Relaxed point defects in Cu2HgIn2S5 (Cm)

Each is one defect in a periodic cell, named by the atoms that it adds and removes. Nearby atoms may have rearranged, and its site needn't be the most stable one. Unless it was free, the lattice is the bulk crystal's, which may come from another functional.

One Cu vacancy (Cu11Hg6In12S30), relaxed in r2SCAN:
59
Lattice="-2.9934 0 10.7792 0 -11.8977 0 7.3532 29.7443 10.8008" pbc="T T T"
Cu 0.009 -7.934 0.018
Cu 0.009 -3.963 0.018
Cu 0.018 0 0.055
In 1.058 -5.949 3.272
In 1.066 -1.943 3.267
In 1.066 1.943 3.267
S 2.546 1.986 5.315
S 2.542 5.949 5.31
S 2.546 9.912 5.315
Cu -1.489 0 5.395
Cu 2.151 0 6.467
Cu 2.152 3.965 6.465
Cu 2.152 7.933 6.465
S -0.04 -3.963 7.193
S -0.039 0 7.207
S -0.04 3.963 7.193
S 3.656 7.927 8.239
S 3.656 15.868 8.239
S 3.634 11.898 8.261
In -0.419 -5.949 8.666
In -0.381 -1.985 8.713
In -0.381 1.985 8.713
S -2.668 -9.921 9.687
S -2.677 -5.949 9.68
S -2.668 -1.977 9.687
In 3.352 5.949 9.752
In 3.328 9.901 9.772
In 3.328 13.895 9.772
S 1.072 2.002 10.707
S 1.055 5.949 10.702
S 1.072 9.896 10.707
S 5.134 13.864 11.466
S 5.125 17.847 11.468
S 5.134 21.83 11.466
Cu 0.67 3.957 11.826
Cu 0.67 7.94 11.826
S -1.519 -3.96 12.596
S -1.519 0 12.599
S -1.519 3.96 12.596
Hg 4.727 15.847 13.041
Hg 4.727 19.846 13.041
Hg 4.6 11.898 13.079
S 2.137 7.935 13.649
S 2.092 11.898 13.636
S 2.137 15.86 13.649
In 1.856 9.944 15.145
In 1.856 13.852 15.145
S 6.159 19.837 15.09
S 6.151 23.795 15.065
S 6.159 27.754 15.09
In 1.854 5.949 15.152
Cu 5.848 21.822 16.193
Cu 5.848 25.769 16.193
S 3.629 13.88 16.871
S 3.637 17.847 16.859
S 3.629 21.813 16.871
Hg 3.254 15.866 18.454
Hg 3.254 19.827 18.454
Hg 3.207 23.795 18.457
